Relaxed structures from a DFT study of an adlayer of CoCp on Co(0001)

They can include metastable forms and reference structures, such as a clean host or a free molecule. Learned potentials proposed many of the starting structures, and made any amorphous part.

A slab (C5Co101H5, net moment 165.3 μB), relaxed in rev-vdW-DF2 with the first 50 atoms held:
111
Lattice="12.3913 0 0 -6.1956 10.7311 0 0 0 25" pbc="T T F"
Co 0 1.431 6
Co 2.478 1.431 6
Co 4.956 1.431 6
Co 7.435 1.431 6
Co 9.913 1.431 6
Co -1.239 3.577 6
Co 1.239 3.577 6
Co 3.717 3.577 6
Co 6.196 3.577 6
Co 8.674 3.577 6
Co -2.478 5.723 6
Co 0 5.723 6
Co 2.478 5.723 6
Co 4.957 5.723 6
Co 7.435 5.723 6
Co -3.717 7.87 6
Co -1.239 7.87 6
Co 1.239 7.87 6
Co 3.717 7.87 6
Co 6.196 7.87 6
Co -4.957 10.016 6
Co -2.478 10.016 6
Co 0 10.016 6
Co 2.478 10.016 6
Co 4.957 10.016 6
Co 1.239 0.715 8.001
Co 3.717 0.715 8.001
Co 6.196 0.715 8.001
Co 8.674 0.715 8.001
Co 11.152 0.715 8.001
Co 0 2.862 8.001
Co 2.478 2.862 8.001
Co 4.957 2.862 8.001
Co 7.435 2.862 8.001
Co 9.913 2.862 8.001
Co -1.239 5.008 8.001
Co 1.239 5.008 8.001
Co 3.717 5.008 8.001
Co 6.196 5.008 8.001
Co 8.674 5.008 8.001
Co -2.478 7.154 8.001
Co 0 7.154 8.001
Co 2.478 7.154 8.001
Co 4.957 7.154 8.001
Co 7.435 7.154 8.001
Co -3.717 9.3 8.001
Co -1.239 9.3 8.001
Co 1.239 9.3 8.001
Co 3.717 9.3 8.001
Co 6.196 9.3 8.001
Co -0.001 1.43 10.045
Co 2.478 1.431 10.047
Co 4.956 1.431 10.047
Co 7.435 1.429 10.045
Co -1.247 3.571 10.032
Co 1.236 3.579 10.04
Co 3.717 3.577 10.047
Co 6.198 3.579 10.04
Co 8.68 3.571 10.032
Co 0.002 5.733 10.032
Co 2.479 5.725 10.045
Co 4.954 5.724 10.044
Co 7.432 5.734 10.032
Co -3.728 7.867 10.031
Co -1.23 7.867 10.031
Co 3.717 7.87 10.05
Co -4.959 10.018 10.044
Co -2.478 10.013 10.04
Co 0.001 10.017 10.045
Co 2.478 10.016 10.05
Co 4.956 10.016 10.049
Co 9.912 1.431 10.056
Co -2.479 5.724 10.076
Co 1.239 7.87 10.057
Co 6.194 7.87 10.056
Co 1.238 0.717 11.989
Co 3.716 0.716 11.987
Co 6.194 0.717 11.99
Co 8.672 0.718 11.992
Co 11.151 0.719 11.991
Co 0.006 2.854 11.978
Co 2.476 2.863 11.986
Co 4.955 2.863 11.987
Co 7.424 2.853 11.979
Co 9.91 2.874 12.003
Co -1.178 4.973 11.998
Co 1.249 5.006 11.978
Co 3.716 5.009 11.989
Co 6.182 5.006 11.978
Co 8.608 4.971 12
Co 7.444 7.149 12.003
Co -2.479 7.231 11.998
Co -0.013 7.151 12.004
Co 2.475 7.154 11.991
Co 4.957 7.154 11.99
Co -3.723 9.313 11.978
Co -1.236 9.315 11.979
Co 1.236 9.3 11.992
Co 3.715 9.301 11.992
Co 6.196 9.3 11.99
Co -2.477 5.728 13.701
H 9.431 3.48 15.39
C 9.662 4.542 15.412
H -0.482 4.572 15.385
C -1.421 5.118 15.405
H 7.627 5.497 15.396
C 8.708 5.607 15.412
C -1.566 6.541 15.406
C -2.964 6.843 15.409
H -0.757 7.266 15.38
H -3.401 7.838 15.39

A slab (C5Co101H5, net moment 165.3 μB), relaxed in rev-vdW-DF2 with the first 50 atoms held:
111
Lattice="12.3913 0 0 -6.1956 10.7311 0 0 0 25" pbc="T T F"
Co 0 1.431 6
Co 2.478 1.431 6
Co 4.956 1.431 6
Co 7.435 1.431 6
Co 9.913 1.431 6
Co -1.239 3.577 6
Co 1.239 3.577 6
Co 3.717 3.577 6
Co 6.196 3.577 6
Co 8.674 3.577 6
Co -2.478 5.723 6
Co 0 5.723 6
Co 2.478 5.723 6
Co 4.957 5.723 6
Co 7.435 5.723 6
Co -3.717 7.87 6
Co -1.239 7.87 6
Co 1.239 7.87 6
Co 3.717 7.87 6
Co 6.196 7.87 6
Co -4.957 10.016 6
Co -2.478 10.016 6
Co 0 10.016 6
Co 2.478 10.016 6
Co 4.957 10.016 6
Co 1.239 0.715 8.001
Co 3.717 0.715 8.001
Co 6.196 0.715 8.001
Co 8.674 0.715 8.001
Co 11.152 0.715 8.001
Co 0 2.862 8.001
Co 2.478 2.862 8.001
Co 4.957 2.862 8.001
Co 7.435 2.862 8.001
Co 9.913 2.862 8.001
Co -1.239 5.008 8.001
Co 1.239 5.008 8.001
Co 3.717 5.008 8.001
Co 6.196 5.008 8.001
Co 8.674 5.008 8.001
Co -2.478 7.154 8.001
Co 0 7.154 8.001
Co 2.478 7.154 8.001
Co 4.957 7.154 8.001
Co 7.435 7.154 8.001
Co -3.717 9.3 8.001
Co -1.239 9.3 8.001
Co 1.239 9.3 8.001
Co 3.717 9.3 8.001
Co 6.196 9.3 8.001
Co -0.003 1.433 10.04
Co 2.478 1.431 10.047
Co 4.958 1.432 10.04
Co 7.441 1.423 10.031
Co 9.905 1.425 10.033
Co -1.238 3.587 10.032
Co 1.24 3.578 10.045
Co 3.714 3.578 10.044
Co 6.192 3.588 10.031
Co -2.469 5.721 10.032
Co 2.477 5.724 10.049
Co 7.424 5.721 10.032
Co -3.718 7.867 10.04
Co -1.238 7.87 10.045
Co 1.239 7.87 10.05
Co 3.717 7.87 10.05
Co 6.193 7.871 10.044
Co -4.957 10.016 10.047
Co -2.479 10.016 10.047
Co -0.001 10.014 10.045
Co 4.956 10.014 10.045
Co 8.673 3.578 10.076
Co 0 5.724 10.056
Co 4.955 5.724 10.056
Co 2.478 10.016 10.056
Co 1.237 0.717 11.986
Co 3.715 0.716 11.987
Co 6.184 0.706 11.979
Co 8.67 0.729 12.004
Co 11.158 0.708 11.978
Co 7.366 2.824 11.997
Co 9.973 2.827 11.999
Co 0.009 2.86 11.978
Co 2.476 2.862 11.989
Co 4.942 2.859 11.977
Co -1.252 5.004 12.003
Co 1.236 5.008 11.991
Co 3.717 5.007 11.99
Co 6.205 5.002 12.003
Co 8.673 5.083 12
Co -2.476 7.168 11.979
Co -0.003 7.154 11.991
Co 2.476 7.155 11.992
Co 4.957 7.154 11.99
Co 7.43 7.167 11.978
Co -3.719 9.301 11.987
Co -1.241 9.301 11.99
Co 1.237 9.303 11.991
Co 3.716 9.304 11.991
Co 6.194 9.301 11.989
Co 8.666 3.573 13.701
H 8.21 1.31 15.379
C 8.423 2.376 15.406
H 10.67 2.442 15.39
C 9.723 2.973 15.408
H 6.374 3.297 15.384
C 7.453 3.426 15.405
C 9.555 4.393 15.414
C 8.152 4.673 15.411
H -2.04 5.132 15.394
H 7.698 5.661 15.393

A slab (C5Co101H5, net moment 166.6 μB), relaxed in rev-vdW-DF2 with the first 50 atoms held:
111
Lattice="12.3913 0 0 -6.1956 10.7311 0 0 0 25" pbc="T T F"
Co 0 1.431 6
Co 2.478 1.431 6
Co 4.956 1.431 6
Co 7.435 1.431 6
Co 9.913 1.431 6
Co -1.239 3.577 6
Co 1.239 3.577 6
Co 3.717 3.577 6
Co 6.196 3.577 6
Co 8.674 3.577 6
Co -2.478 5.723 6
Co 0 5.723 6
Co 2.478 5.723 6
Co 4.957 5.723 6
Co 7.435 5.723 6
Co -3.717 7.87 6
Co -1.239 7.87 6
Co 1.239 7.87 6
Co 3.717 7.87 6
Co 6.196 7.87 6
Co -4.957 10.016 6
Co -2.478 10.016 6
Co 0 10.016 6
Co 2.478 10.016 6
Co 4.957 10.016 6
Co 1.239 0.715 8.001
Co 3.717 0.715 8.001
Co 6.196 0.715 8.001
Co 8.674 0.715 8.001
Co 11.152 0.715 8.001
Co 0 2.862 8.001
Co 2.478 2.862 8.001
Co 4.957 2.862 8.001
Co 7.435 2.862 8.001
Co 9.913 2.862 8.001
Co -1.239 5.008 8.001
Co 1.239 5.008 8.001
Co 3.717 5.008 8.001
Co 6.196 5.008 8.001
Co 8.674 5.008 8.001
Co -2.478 7.154 8.001
Co 0 7.154 8.001
Co 2.478 7.154 8.001
Co 4.957 7.154 8.001
Co 7.435 7.154 8.001
Co -3.717 9.3 8.001
Co -1.239 9.3 8.001
Co 1.239 9.3 8.001
Co 3.717 9.3 8.001
Co 6.196 9.3 8.001
Co 0.001 1.43 10.043
Co 2.482 1.444 10.047
Co 7.434 1.405 9.998
Co 9.913 1.43 10.04
Co -1.234 3.575 10.043
Co 1.254 3.568 10.048
Co 8.678 3.586 10.041
Co -0.01 5.721 10.039
Co 4.917 5.726 10.007
Co 7.451 5.724 10.028
Co -3.717 7.874 10.044
Co -1.248 7.864 10.048
Co 1.23 7.867 10.039
Co 3.711 7.878 10.036
Co 6.196 7.868 10.038
Co -4.955 10.019 10.043
Co -2.478 10.018 10.036
Co -0.009 10.009 10.041
Co 2.476 10.011 10.042
Co 4.956 10.017 10.043
Co 4.962 1.456 10.069
Co 3.742 3.586 10.116
Co 6.181 3.569 10.064
Co -2.487 5.719 10.054
Co 2.484 5.714 10.053
Co 7.494 2.781 11.938
Co 6.17 5.127 11.909
Co 1.238 0.713 11.976
Co 3.726 0.684 11.957
Co 6.211 0.691 11.968
Co 8.69 0.698 11.976
Co 11.155 0.718 11.986
Co -0.004 2.862 11.977
Co 2.483 2.853 12.036
Co 9.922 2.863 11.993
Co -1.265 5.005 11.99
Co 1.199 5.024 11.952
Co -2.491 7.141 11.993
Co -0.015 7.154 11.986
Co 2.463 7.173 11.963
Co 4.945 7.198 11.966
Co 7.445 7.172 11.991
Co -3.718 9.301 11.984
Co -1.243 9.291 11.986
Co 1.233 9.296 11.985
Co 3.716 9.309 11.987
Co 6.198 9.305 11.986
Co 8.641 4.983 12.084
Co 3.704 5.054 12.095
Co 5 2.849 12.188
Co 6.862 4.033 13.665
H 2.557 2.864 13.915
C 3.533 3.432 13.861
C 3.583 4.837 14.266
C 4.739 2.796 14.383
H 2.708 5.483 14.358
H 4.819 1.728 14.583
C 4.772 5.038 15.009
C 5.474 3.806 15.127
H 5.062 5.977 15.479
H 6.211 3.582 15.909

A slab (C5Co101H5, net moment 165.3 μB), relaxed in rev-vdW-DF2 with the first 50 atoms held:
111
Lattice="12.3913 0 0 -6.1956 10.7311 0 0 0 25" pbc="T T F"
Co 0 1.431 6
Co 2.478 1.431 6
Co 4.956 1.431 6
Co 7.435 1.431 6
Co 9.913 1.431 6
Co -1.239 3.577 6
Co 1.239 3.577 6
Co 3.717 3.577 6
Co 6.196 3.577 6
Co 8.674 3.577 6
Co -2.478 5.723 6
Co 0 5.723 6
Co 2.478 5.723 6
Co 4.957 5.723 6
Co 7.435 5.723 6
Co -3.717 7.87 6
Co -1.239 7.87 6
Co 1.239 7.87 6
Co 3.717 7.87 6
Co 6.196 7.87 6
Co -4.957 10.016 6
Co -2.478 10.016 6
Co 0 10.016 6
Co 2.478 10.016 6
Co 4.957 10.016 6
Co 1.239 0.715 8.001
Co 3.717 0.715 8.001
Co 6.196 0.715 8.001
Co 8.674 0.715 8.001
Co 11.152 0.715 8.001
Co 0 2.862 8.001
Co 2.478 2.862 8.001
Co 4.957 2.862 8.001
Co 7.435 2.862 8.001
Co 9.913 2.862 8.001
Co -1.239 5.008 8.001
Co 1.239 5.008 8.001
Co 3.717 5.008 8.001
Co 6.196 5.008 8.001
Co 8.674 5.008 8.001
Co -2.478 7.154 8.001
Co 0 7.154 8.001
Co 2.478 7.154 8.001
Co 4.957 7.154 8.001
Co 7.435 7.154 8.001
Co -3.717 9.3 8.001
Co -1.239 9.3 8.001
Co 1.239 9.3 8.001
Co 3.717 9.3 8.001
Co 6.196 9.3 8.001
Co -0.001 1.43 10.045
Co 2.478 1.431 10.047
Co 4.956 1.431 10.047
Co 7.434 1.429 10.045
Co -1.247 3.571 10.033
Co 1.236 3.579 10.04
Co 3.717 3.577 10.047
Co 6.198 3.579 10.04
Co 8.68 3.57 10.031
Co 0.001 5.733 10.032
Co 2.479 5.725 10.045
Co 4.954 5.725 10.044
Co 7.431 5.734 10.03
Co -3.728 7.867 10.032
Co -1.23 7.867 10.031
Co 3.717 7.87 10.05
Co -4.958 10.018 10.044
Co -2.478 10.013 10.04
Co 0.001 10.017 10.045
Co 2.478 10.016 10.05
Co 4.956 10.017 10.049
Co 9.913 1.431 10.057
Co -2.479 5.724 10.076
Co 1.239 7.87 10.056
Co 6.195 7.87 10.056
Co 1.238 0.717 11.989
Co 3.716 0.716 11.987
Co 6.194 0.716 11.99
Co 8.672 0.719 11.992
Co 11.151 0.719 11.991
Co 0.006 2.855 11.978
Co 2.476 2.863 11.986
Co 4.955 2.863 11.987
Co 7.423 2.852 11.979
Co 9.91 2.876 12.005
Co -1.179 4.975 12
Co 1.248 5.006 11.978
Co 3.715 5.009 11.989
Co 6.181 5.006 11.977
Co 8.604 4.969 11.995
Co 7.445 7.148 12.004
Co -2.478 7.229 12
Co -0.012 7.152 12.002
Co 2.475 7.154 11.991
Co 4.957 7.154 11.99
Co -3.722 9.313 11.978
Co -1.237 9.314 11.979
Co 1.236 9.301 11.991
Co 3.716 9.302 11.992
Co 6.197 9.3 11.99
Co -2.494 5.718 13.701
H 9.884 3.413 15.382
C -2.504 4.5 15.408
H -0.312 4.998 15.396
H 7.698 5.009 15.38
C -1.345 5.337 15.411
C 8.732 5.343 15.402
C -3.213 6.702 15.409
C -1.784 6.698 15.414
H -3.849 7.583 15.386
H -1.144 7.577 15.396

A slab (C5Co101H5, net moment 166.5 μB), relaxed in rev-vdW-DF2 with the first 50 atoms held:
111
Lattice="12.3913 0 0 -6.1956 10.7311 0 0 0 25" pbc="T T F"
Co 0 1.431 6
Co 2.478 1.431 6
Co 4.956 1.431 6
Co 7.435 1.431 6
Co 9.913 1.431 6
Co -1.239 3.577 6
Co 1.239 3.577 6
Co 3.717 3.577 6
Co 6.196 3.577 6
Co 8.674 3.577 6
Co -2.478 5.723 6
Co 0 5.723 6
Co 2.478 5.723 6
Co 4.957 5.723 6
Co 7.435 5.723 6
Co -3.717 7.87 6
Co -1.239 7.87 6
Co 1.239 7.87 6
Co 3.717 7.87 6
Co 6.196 7.87 6
Co -4.957 10.016 6
Co -2.478 10.016 6
Co 0 10.016 6
Co 2.478 10.016 6
Co 4.957 10.016 6
Co 1.239 0.715 8.001
Co 3.717 0.715 8.001
Co 6.196 0.715 8.001
Co 8.674 0.715 8.001
Co 11.152 0.715 8.001
Co 0 2.862 8.001
Co 2.478 2.862 8.001
Co 4.957 2.862 8.001
Co 7.435 2.862 8.001
Co 9.913 2.862 8.001
Co -1.239 5.008 8.001
Co 1.239 5.008 8.001
Co 3.717 5.008 8.001
Co 6.196 5.008 8.001
Co 8.674 5.008 8.001
Co -2.478 7.154 8.001
Co 0 7.154 8.001
Co 2.478 7.154 8.001
Co 4.957 7.154 8.001
Co 7.435 7.154 8.001
Co -3.717 9.3 8.001
Co -1.239 9.3 8.001
Co 1.239 9.3 8.001
Co 3.717 9.3 8.001
Co 6.196 9.3 8.001
Co 0 1.432 10.047
Co 2.477 1.432 10.048
Co 4.955 1.431 10.047
Co 7.432 1.429 10.047
Co 9.914 1.43 10.047
Co -1.239 3.582 10.049
Co 1.238 3.578 10.048
Co 3.716 3.577 10.048
Co 6.193 3.58 10.047
Co 8.672 3.568 10.018
Co -0.004 5.721 10.049
Co 2.477 5.723 10.047
Co 4.957 5.721 10.048
Co -1.232 7.875 10.018
Co 1.24 7.87 10.047
Co 3.715 7.869 10.046
Co 6.189 7.873 10.022
Co -4.954 10.016 10.048
Co -2.482 10.016 10.047
Co 0 10.018 10.047
Co 2.477 10.016 10.046
Co 4.955 10.018 10.046
Co -2.482 5.726 10.056
Co 7.436 5.727 10.057
Co -3.719 7.866 10.057
Co 1.237 0.715 11.988
Co 3.714 0.715 11.988
Co 6.191 0.718 11.992
Co 8.672 0.716 11.989
Co 11.152 0.718 11.991
Co -0.005 2.865 11.988
Co 2.476 2.863 11.99
Co 4.955 2.864 11.988
Co 7.428 2.85 11.98
Co 9.912 2.851 11.98
Co 8.669 4.945 12.004
Co -1.252 5.015 12.012
Co 1.233 5.01 11.988
Co 3.717 5.01 11.988
Co 6.201 5.012 12.007
Co -2.426 7.189 12.005
Co 0.008 7.16 11.98
Co 2.476 7.152 11.991
Co 4.945 7.158 11.98
Co 7.385 7.183 12.018
Co -3.719 9.294 12.008
Co -1.232 9.311 11.98
Co 1.238 9.302 11.989
Co 3.716 9.301 11.988
Co 6.186 9.308 11.98
Co -3.691 6.422 13.735
H 8.145 4.186 15.457
H -1.739 5.202 15.452
C 8.406 5.24 15.471
C -2.661 5.777 15.475
H 6.402 6.261 15.457
C 7.487 6.336 15.475
C -2.76 7.203 15.473
C -4.149 7.547 15.477
H -1.928 7.901 15.462
H -4.558 8.554 15.459

A slab (C10Co102H10, net moment 167.2 μB), relaxed in rev-vdW-DF2 with the first 50 atoms held:
122
Lattice="12.3913 0 0 -6.1956 10.7311 0 0 0 25" pbc="T T F"
Co 0 1.431 6
Co 2.478 1.431 6
Co 4.956 1.431 6
Co 7.435 1.431 6
Co 9.913 1.431 6
Co -1.239 3.577 6
Co 1.239 3.577 6
Co 3.717 3.577 6
Co 6.196 3.577 6
Co 8.674 3.577 6
Co -2.478 5.723 6
Co 0 5.723 6
Co 2.478 5.723 6
Co 4.957 5.723 6
Co 7.435 5.723 6
Co -3.717 7.87 6
Co -1.239 7.87 6
Co 1.239 7.87 6
Co 3.717 7.87 6
Co 6.196 7.87 6
Co -4.957 10.016 6
Co -2.478 10.016 6
Co 0 10.016 6
Co 2.478 10.016 6
Co 4.957 10.016 6
Co 1.239 0.715 8.001
Co 3.717 0.715 8.001
Co 6.196 0.715 8.001
Co 8.674 0.715 8.001
Co 11.152 0.715 8.001
Co 0 2.862 8.001
Co 2.478 2.862 8.001
Co 4.957 2.862 8.001
Co 7.435 2.862 8.001
Co 9.913 2.862 8.001
Co -1.239 5.008 8.001
Co 1.239 5.008 8.001
Co 3.717 5.008 8.001
Co 6.196 5.008 8.001
Co 8.674 5.008 8.001
Co -2.478 7.154 8.001
Co 0 7.154 8.001
Co 2.478 7.154 8.001
Co 4.957 7.154 8.001
Co 7.435 7.154 8.001
Co -3.717 9.3 8.001
Co -1.239 9.3 8.001
Co 1.239 9.3 8.001
Co 3.717 9.3 8.001
Co 6.196 9.3 8.001
Co -0.004 1.429 10.03
Co 4.959 1.413 10.005
Co 7.433 1.414 10.014
Co 2.484 1.45 10.047
Co -1.253 3.576 10.039
Co 6.192 3.585 10.04
Co -2.464 5.724 10.019
Co 7.438 5.725 10.011
Co -3.713 7.869 10.039
Co -1.232 7.865 10.042
Co 1.241 7.868 10.039
Co 3.724 7.872 10.036
Co 6.199 7.87 10.039
Co -4.952 10.016 10.04
Co -2.478 10.009 10.041
Co 0.001 10.007 10.044
Co 2.482 10.014 10.047
Co 4.958 10.018 10.042
Co 9.905 1.437 10.05
Co 1.248 3.572 10.059
Co 3.7 3.601 10.059
Co 8.667 3.58 10.069
Co 0.014 5.714 10.052
Co 2.487 5.714 10.076
Co 4.946 5.711 10.068
Co -0.035 2.842 11.947
Co 4.915 2.786 11.937
Co 1.228 0.713 11.967
Co 3.71 0.681 11.969
Co 6.184 0.694 11.98
Co 8.668 0.71 11.987
Co 11.143 0.718 11.981
Co 7.402 2.773 11.988
Co 9.895 2.861 12.045
Co -1.245 5.016 11.971
Co 1.231 4.992 12.024
Co 6.25 5.074 12.005
Co 8.698 5.089 12.001
Co -2.468 7.172 11.975
Co 0.004 7.157 11.982
Co 2.481 7.195 11.962
Co 4.97 7.186 11.978
Co 7.44 7.184 11.977
Co -3.72 9.301 11.988
Co -1.238 9.293 11.989
Co 1.238 9.304 11.987
Co 3.723 9.314 11.985
Co 6.196 9.313 11.987
Co 2.496 2.827 12.083
Co 3.749 5.07 12.138
Co 5.917 3.67 13.745
Co 8.334 3.777 13.819
C 2.356 4.421 13.814
H 1.298 4.797 13.917
C 2.695 3.039 14.166
C 3.452 5.272 14.246
H 1.944 2.297 14.45
H 3.33 6.332 14.473
H -1.469 3.034 14.895
C 3.979 3.08 14.85
C 4.41 4.432 14.942
H -2.26 5.62 15.133
C 9.93 3.378 15.179
C 9.514 4.742 15.309
H 4.367 2.239 15.425
H 8.808 1.455 15.463
C 8.818 2.542 15.488
C 8.145 4.75 15.704
H 5.122 4.832 15.672
C 7.708 3.386 15.813
H 7.545 5.638 15.885
H 6.747 3.041 16.191

A slab (C10Co102H10, net moment 166.8 μB), relaxed in rev-vdW-DF2 with the first 50 atoms held:
122
Lattice="12.3913 0 0 -6.1956 10.7311 0 0 0 25" pbc="T T F"
Co 0 1.431 6
Co 2.478 1.431 6
Co 4.956 1.431 6
Co 7.435 1.431 6
Co 9.913 1.431 6
Co -1.239 3.577 6
Co 1.239 3.577 6
Co 3.717 3.577 6
Co 6.196 3.577 6
Co 8.674 3.577 6
Co -2.478 5.723 6
Co 0 5.723 6
Co 2.478 5.723 6
Co 4.957 5.723 6
Co 7.435 5.723 6
Co -3.717 7.87 6
Co -1.239 7.87 6
Co 1.239 7.87 6
Co 3.717 7.87 6
Co 6.196 7.87 6
Co -4.957 10.016 6
Co -2.478 10.016 6
Co 0 10.016 6
Co 2.478 10.016 6
Co 4.957 10.016 6
Co 1.239 0.715 8.001
Co 3.717 0.715 8.001
Co 6.196 0.715 8.001
Co 8.674 0.715 8.001
Co 11.152 0.715 8.001
Co 0 2.862 8.001
Co 2.478 2.862 8.001
Co 4.957 2.862 8.001
Co 7.435 2.862 8.001
Co 9.913 2.862 8.001
Co -1.239 5.008 8.001
Co 1.239 5.008 8.001
Co 3.717 5.008 8.001
Co 6.196 5.008 8.001
Co 8.674 5.008 8.001
Co -2.478 7.154 8.001
Co 0 7.154 8.001
Co 2.478 7.154 8.001
Co 4.957 7.154 8.001
Co 7.435 7.154 8.001
Co -3.717 9.3 8.001
Co -1.239 9.3 8.001
Co 1.239 9.3 8.001
Co 3.717 9.3 8.001
Co 6.196 9.3 8.001
Co -0.002 1.439 10.031
Co 4.958 1.441 10.034
Co 7.436 1.432 10.044
Co 9.909 1.43 10.043
Co -1.241 3.568 10.027
Co 1.23 3.578 10.03
Co 3.727 3.575 10.033
Co 2.476 5.718 10.041
Co 4.958 5.723 10.044
Co -3.725 7.872 10.029
Co 1.247 7.875 10.019
Co 3.719 7.869 10.046
Co 6.194 7.867 10.044
Co -4.951 10.011 10.03
Co -2.482 10.01 10.032
Co -0.006 10.018 10.04
Co 2.479 10.018 10.046
Co 4.959 10.017 10.039
Co 2.479 1.432 10.079
Co 6.195 3.577 10.057
Co 8.672 3.581 10.05
Co -2.475 5.726 10.061
Co -0.005 5.727 10.054
Co 7.437 5.72 10.051
Co -1.24 7.864 10.056
Co 1.174 0.677 12.004
Co 3.781 0.677 12.003
Co 6.208 0.713 11.978
Co 8.671 0.717 11.992
Co 11.137 0.712 11.977
Co 0.012 2.844 11.992
Co 9.909 2.848 11.982
Co 2.476 2.945 12
Co 4.945 2.858 12.006
Co 7.433 2.863 11.99
Co -1.237 4.942 12.009
Co 1.227 5.026 11.997
Co 3.721 5.026 11.978
Co 6.195 5.008 11.991
Co 8.68 5.012 12.014
Co -2.532 7.189 12.016
Co 0.053 7.188 12.011
Co 2.489 7.158 11.978
Co 4.956 7.153 11.992
Co 7.422 7.159 11.982
Co -3.729 9.32 11.991
Co -1.231 9.286 11.995
Co 1.246 9.312 11.978
Co 3.717 9.301 11.987
Co 6.183 9.289 11.978
Co 2.474 1.44 13.7
Co -1.231 6.429 13.737
H 4.314 0.049 15.402
C 2.078 0.297 15.426
C 3.448 0.705 15.419
H 0.178 1.492 15.41
C 1.265 1.473 15.427
C 3.481 2.135 15.417
C 2.132 2.609 15.421
H 4.375 2.753 15.389
H 1.826 3.652 15.404
H -4.487 10.006 15.406
H -0.769 4.178 15.483
C -0.985 5.243 15.491
H 9.16 5.291 15.462
C -2.288 5.831 15.487
H 1.056 6.194 15.474
C -0.025 6.302 15.492
C -2.135 7.25 15.485
C -0.735 7.541 15.486
H -2.942 7.977 15.472
H -0.282 8.529 15.464

A slab (C10Co102H10, net moment 167.1 μB), relaxed in rev-vdW-DF2 with the first 50 atoms held:
122
Lattice="12.3913 0 0 -6.1956 10.7311 0 0 0 25" pbc="T T F"
Co 0 1.431 6
Co 2.478 1.431 6
Co 4.956 1.431 6
Co 7.435 1.431 6
Co 9.913 1.431 6
Co -1.239 3.577 6
Co 1.239 3.577 6
Co 3.717 3.577 6
Co 6.196 3.577 6
Co 8.674 3.577 6
Co -2.478 5.723 6
Co 0 5.723 6
Co 2.478 5.723 6
Co 4.957 5.723 6
Co 7.435 5.723 6
Co -3.717 7.87 6
Co -1.239 7.87 6
Co 1.239 7.87 6
Co 3.717 7.87 6
Co 6.196 7.87 6
Co -4.957 10.016 6
Co -2.478 10.016 6
Co 0 10.016 6
Co 2.478 10.016 6
Co 4.957 10.016 6
Co 1.239 0.715 8.001
Co 3.717 0.715 8.001
Co 6.196 0.715 8.001
Co 8.674 0.715 8.001
Co 11.152 0.715 8.001
Co 0 2.862 8.001
Co 2.478 2.862 8.001
Co 4.957 2.862 8.001
Co 7.435 2.862 8.001
Co 9.913 2.862 8.001
Co -1.239 5.008 8.001
Co 1.239 5.008 8.001
Co 3.717 5.008 8.001
Co 6.196 5.008 8.001
Co 8.674 5.008 8.001
Co -2.478 7.154 8.001
Co 0 7.154 8.001
Co 2.478 7.154 8.001
Co 4.957 7.154 8.001
Co 7.435 7.154 8.001
Co -3.717 9.3 8.001
Co -1.239 9.3 8.001
Co 1.239 9.3 8.001
Co 3.717 9.3 8.001
Co 6.196 9.3 8.001
Co -0.001 1.428 10.032
Co 2.482 1.441 10.046
Co 7.44 1.427 10.031
Co 9.91 1.416 10.006
Co -1.238 3.587 10.037
Co 1.251 3.572 10.036
Co -2.471 5.72 10.044
Co -0.015 5.72 10.049
Co 4.917 5.72 10.007
Co 7.428 5.726 9.998
Co -3.722 7.871 10.039
Co -1.245 7.871 10.045
Co 1.229 7.862 10.042
Co 3.707 7.874 10.037
Co 6.191 7.869 10.04
Co -4.956 10.017 10.044
Co -2.478 10.017 10.039
Co -0.002 10.014 10.041
Co 2.472 10.008 10.045
Co 4.955 10.01 10.041
Co 4.966 1.453 10.067
Co 3.745 3.583 10.105
Co 6.194 3.563 10.072
Co 8.674 3.581 10.062
Co 2.485 5.711 10.053
Co 1.195 5.028 11.949
Co 6.167 5.097 11.915
Co 1.238 0.711 11.975
Co 3.726 0.684 11.962
Co 6.22 0.699 11.972
Co 8.694 0.689 11.976
Co 11.165 0.698 11.971
Co 7.513 2.8 12.048
Co 9.967 2.793 11.976
Co 0.001 2.855 11.957
Co 2.457 2.871 12.017
Co 8.639 5.101 12.004
Co -0.019 7.148 11.989
Co -2.482 7.165 11.983
Co 2.461 7.157 11.971
Co 4.943 7.183 11.968
Co 7.427 7.183 11.987
Co -3.721 9.3 11.985
Co -1.236 9.296 11.986
Co 1.234 9.29 11.988
Co 3.717 9.297 11.988
Co 6.196 9.304 11.99
Co -1.296 4.988 12.058
Co 3.734 5.035 12.099
Co 4.994 2.814 12.166
C 3.497 3.463 13.804
Co 9.337 3.945 13.835
Co 6.954 4.199 13.782
H 2.419 3.126 13.878
C 4.55 2.554 14.232
C 3.878 4.818 14.196
H 4.364 1.5 14.447
H 3.149 5.58 14.48
H -0.416 4.567 14.851
C 5.152 4.712 14.902
C 5.53 3.335 14.966
H 11.093 2.014 15.087
C -1.414 4.259 15.155
C 10.514 2.912 15.283
C -2.489 5.137 15.493
H 5.521 5.51 15.549
H -2.455 6.223 15.479
H 6.208 2.884 15.697
C 9.152 2.953 15.701
C 8.77 4.332 15.834
H 8.52 2.088 15.886
H 7.828 4.709 16.231
